Relaxed structures: Fm-3m Pt(111) on Pm-3m SrMg(111)

13 cells of Pt(111) on 3 of SrMg(111), with [3-41] along [1-21]; the film is strained by +2.0% and +2.0% in the plane and −2.5% along its normal. The learned potential PET-MAD placed the film on the substrate, for up to three pairs of terminations. DFT then relaxed up to 6 Å on each side of the interface, with the rest of the substrate held and the rest of the film rigid, and the same atoms of each slab alone.

The interface (Mg15Pt78Sr15), relaxed in r2SCAN+rVV10:
108
Lattice="0 10.2366 0 -8.8652 -5.1183 0 0 0 38.4" pbc="T T F"
Sr -8.864 1.704 7.535
Sr -2.954 1.704 7.535
Sr -5.909 6.822 7.535
Mg -5.905 -0.002 8.903
Mg -8.86 5.117 8.903
Mg -2.95 5.117 8.903
Sr -8.862 -1.71 9.932
Sr -5.907 3.409 9.932
Sr -2.951 8.527 9.932
Mg -8.86 1.704 11.08
Mg -2.95 1.704 11.08
Mg -5.905 6.823 11.08
Sr -5.91 -0.002 12.383
Sr -2.955 5.116 12.383
Sr 0 10.234 12.383
Mg -8.816 -1.667 13.415
Mg -3.02 -1.658 13.427
Mg -5.933 3.347 13.419
Sr -2.9 1.749 14.601
Sr -5.898 6.749 14.597
Sr -0.075 6.847 14.599
Mg -5.915 -0.016 16.423
Sr -8.743 -1.693 17.302
Sr -3.037 -1.601 17.298
Sr -5.971 3.281 17.308
Mg -2.959 5.112 17.551
Mg -0.002 10.232 17.552
Mg -2.777 1.83 18.003
Mg -5.912 6.606 17.998
Mg -0.21 6.925 18
Pt -5.922 0.012 19.056
Pt -4.404 -2.346 19.747
Pt -8.713 -0.13 19.745
Pt -0.684 1.464 19.681
Pt -2.213 3.695 19.696
Pt -7.265 4.979 19.693
Pt -4.57 5.182 19.68
Pt -2.109 6.476 19.694
Pt -0.947 8.917 19.69
Pt -7.107 -2.343 19.81
Pt -3.294 0.143 19.803
Pt -7.367 2.209 19.814
Pt -4.639 2.49 19.755
Pt -8.405 -2.371 22.05
Pt -5.548 -1.521 22.005
Pt -0.018 -0.005 22
Pt -7.425 0.46 22.005
Pt -4.78 1.09 22.016
Pt -2.158 1.874 21.968
Pt -4.041 3.909 22.03
Pt -1.357 4.789 22.031
Pt -6.182 6.05 21.981
Pt -3.481 6.668 22.035
Pt -0.576 7.438 21.967
Pt -2.644 -0.968 22.055
Pt -6.717 3.345 22.052
Pt -7.757 -3.936 24.23
Pt -7.096 -1.184 24.211
Pt -4.327 -0.426 24.219
Pt -1.611 0.378 24.231
Pt -6.363 1.602 24.223
Pt -3.658 2.341 24.241
Pt -0.976 3.141 24.239
Pt -8.417 3.542 24.223
Pt -5.665 4.378 24.24
Pt -2.96 5.111 24.228
Pt -0.218 5.904 24.237
Pt -5.026 7.099 24.239
Pt -2.258 7.82 24.238
Pt -6.611 -2.764 26.414
Pt -3.884 -1.976 26.414
Pt -8.657 -0.795 26.414
Pt -5.929 -0.008 26.414
Pt -3.202 0.78 26.414
Pt -0.474 1.567 26.414
Pt -7.975 1.961 26.414
Pt -5.247 2.748 26.414
Pt -2.52 3.536 26.414
Pt -7.293 4.717 26.414
Pt -4.565 5.504 26.414
Pt -1.838 6.292 26.414
Pt -1.156 9.048 26.414
Pt -8.206 -2.371 28.605
Pt -5.478 -1.583 28.605
Pt -2.75 -0.796 28.605
Pt -0.023 -0.009 28.605
Pt -7.524 0.385 28.605
Pt -4.796 1.173 28.605
Pt -2.068 1.96 28.605
Pt -6.842 3.141 28.605
Pt -4.114 3.929 28.605
Pt -1.387 4.716 28.605
Pt -6.16 5.897 28.605
Pt -3.432 6.685 28.605
Pt -0.705 7.472 28.605
Pt -7.757 -3.947 30.835
Pt -7.075 -1.191 30.835
Pt -4.347 -0.403 30.835
Pt -1.619 0.384 30.835
Pt -6.393 1.565 30.835
Pt -3.665 2.353 30.835
Pt -0.937 3.14 30.835
Pt -8.439 3.534 30.835
Pt -5.711 4.321 30.835
Pt -2.983 5.109 30.835
Pt -0.255 5.896 30.835
Pt -5.029 7.077 30.835
Pt -2.301 7.865 30.835

The strained slab of Fm-3m Pt(111) alone (Pt78), relaxed in r2SCAN+rVV10:
78
Lattice="0 10.2366 0 -8.8652 -5.1183 0 0 0 25.6" pbc="T T F"
Pt -6.62 -2.772 7.307
Pt -3.892 -1.984 7.307
Pt -8.666 -0.803 7.307
Pt -5.938 -0.016 7.307
Pt -3.21 0.772 7.307
Pt -0.483 1.559 7.307
Pt -7.984 1.953 7.307
Pt -5.256 2.741 7.307
Pt -2.528 3.528 7.307
Pt -7.302 4.709 7.307
Pt -4.574 5.497 7.307
Pt -1.846 6.284 7.307
Pt -1.165 9.04 7.307
Pt -8.206 -2.37 9.538
Pt -5.478 -1.582 9.538
Pt -2.75 -0.795 9.538
Pt -0.023 -0.007 9.538
Pt -7.524 0.386 9.538
Pt -4.796 1.174 9.538
Pt -2.068 1.961 9.538
Pt -6.842 3.142 9.538
Pt -4.114 3.93 9.538
Pt -1.387 4.717 9.538
Pt -6.16 5.898 9.538
Pt -3.432 6.686 9.538
Pt -0.705 7.473 9.538
Pt -7.74 -3.943 11.718
Pt -7.058 -1.187 11.718
Pt -4.33 -0.399 11.718
Pt -1.603 0.388 11.718
Pt -6.376 1.569 11.718
Pt -3.648 2.357 11.718
Pt -0.921 3.144 11.718
Pt -8.422 3.538 11.718
Pt -5.694 4.325 11.718
Pt -2.966 5.113 11.718
Pt -0.239 5.9 11.718
Pt -5.012 7.081 11.718
Pt -2.284 7.869 11.718
Pt -6.598 -2.761 13.896
Pt -3.871 -1.974 13.896
Pt -8.644 -0.793 13.896
Pt -5.916 -0.005 13.896
Pt -3.189 0.782 13.896
Pt -0.461 1.569 13.896
Pt -7.962 1.963 13.896
Pt -5.234 2.751 13.896
Pt -2.507 3.538 13.896
Pt -7.28 4.719 13.896
Pt -4.553 5.507 13.896
Pt -1.825 6.294 13.896
Pt -1.143 9.05 13.896
Pt -8.193 -2.369 16.088
Pt -5.465 -1.581 16.088
Pt -2.738 -0.794 16.088
Pt -0.01 -0.006 16.088
Pt -7.511 0.387 16.088
Pt -4.783 1.175 16.088
Pt -2.055 1.962 16.088
Pt -6.829 3.143 16.088
Pt -4.101 3.931 16.088
Pt -1.374 4.718 16.088
Pt -6.147 5.899 16.088
Pt -3.419 6.687 16.088
Pt -0.692 7.474 16.088
Pt -7.744 -3.945 18.317
Pt -7.062 -1.189 18.317
Pt -4.334 -0.401 18.317
Pt -1.606 0.386 18.317
Pt -6.38 1.567 18.317
Pt -3.652 2.355 18.317
Pt -0.924 3.142 18.317
Pt -8.426 3.536 18.317
Pt -5.698 4.323 18.317
Pt -2.97 5.111 18.317
Pt -0.242 5.898 18.317
Pt -5.016 7.079 18.317
Pt -2.288 7.867 18.317

The interface (Mg15Pt78Sr15), relaxed in r2SCAN+rVV10:
108
Lattice="0 10.2366 0 -8.8652 -5.1183 0 0 0 36" pbc="T T F"
Mg -5.903 -0.001 6.537
Mg -8.858 5.118 6.537
Mg -2.948 5.118 6.537
Sr -8.858 -1.709 7.372
Sr -5.903 3.409 7.372
Sr -2.948 8.528 7.372
Mg -8.858 1.701 8.388
Mg -2.948 1.701 8.388
Mg -5.903 6.819 8.388
Sr -5.908 -0.001 9.827
Sr -8.863 5.117 9.827
Sr -2.953 5.117 9.827
Mg -8.86 -1.705 10.971
Mg -5.905 3.413 10.971
Mg -2.95 8.531 10.971
Sr -8.851 1.7 12.367
Sr -2.935 1.703 12.374
Sr -5.894 6.823 12.379
Mg -5.903 0.012 13.004
Mg -8.809 5.116 13.004
Mg -2.932 5.083 13.005
Sr -2.964 -1.695 14.785
Sr -5.923 3.425 15.195
Sr -0.015 3.427 15.298
Sr -5.899 -0.007 16.173
Sr -0.041 0.004 16.169
Sr -2.966 5.165 16.174
Mg -8.777 1.745 16.489
Mg -3.042 1.802 16.486
Mg -5.963 6.741 16.483
Pt -2.966 -1.694 17.891
Pt -8.126 -3.107 18.191
Pt -8.029 -0.344 18.192
Pt -6.835 2.129 18.236
Pt -4.344 3.288 18.24
Pt -1.609 3.477 18.175
Pt -6.586 4.855 18.221
Pt -5.758 -1.848 18.407
Pt -1.703 0.805 18.406
Pt -1.434 6.197 18.414
Pt -4.448 0.53 18.464
Pt -4.154 6.155 18.464
Pt -0.301 8.717 18.46
Pt -6.501 0.629 20.525
Pt -3.239 4.35 20.545
Pt -8.054 5.303 20.532
Pt -7.3 -2.01 20.622
Pt -4.475 -1.224 20.644
Pt -1.82 -0.601 20.646
Pt -1.07 2.217 20.623
Pt -5.934 3.422 20.572
Pt -0.535 4.941 20.629
Pt -2.598 7.018 20.643
Pt -3.754 1.667 20.684
Pt -8.556 2.433 20.69
Pt -5.468 6.19 20.689
Pt -6.904 -3.67 22.847
Pt -6.135 -0.898 22.839
Pt -3.404 -0.082 22.843
Pt -0.697 0.644 22.845
Pt -8.17 0.994 22.846
Pt -5.476 1.849 22.82
Pt -2.705 2.695 22.848
Pt -0.011 3.417 22.839
Pt -7.515 3.803 22.829
Pt -4.805 4.598 22.829
Pt -2.081 5.399 22.844
Pt -4.151 7.364 22.835
Pt -1.369 8.112 22.839
Pt -8.431 -3.276 25.023
Pt -5.704 -2.489 25.023
Pt -2.976 -1.701 25.023
Pt -7.749 -0.52 25.023
Pt -5.022 0.267 25.023
Pt -2.294 1.055 25.023
Pt -7.068 2.236 25.023
Pt -4.34 3.023 25.023
Pt -1.612 3.811 25.023
Pt -6.386 4.992 25.023
Pt -3.658 5.779 25.023
Pt -0.93 6.567 25.023
Pt -0.248 9.323 25.023
Pt -7.298 -2.096 27.214
Pt -4.571 -1.309 27.214
Pt -1.843 -0.521 27.214
Pt -6.616 0.66 27.214
Pt -3.889 1.447 27.214
Pt -1.161 2.235 27.214
Pt -8.662 2.628 27.214
Pt -5.934 3.416 27.214
Pt -3.207 4.203 27.214
Pt -0.479 4.991 27.214
Pt -7.98 5.384 27.214
Pt -5.252 6.172 27.214
Pt -2.525 6.959 27.214
Pt -6.849 -3.672 29.444
Pt -6.167 -0.916 29.444
Pt -3.439 -0.129 29.444
Pt -0.712 0.659 29.444
Pt -8.213 1.052 29.444
Pt -5.485 1.84 29.444
Pt -2.757 2.627 29.444
Pt -0.03 3.415 29.444
Pt -7.531 3.808 29.444
Pt -4.803 4.596 29.444
Pt -2.075 5.383 29.444
Pt -4.121 7.352 29.444
Pt -1.394 8.139 29.444
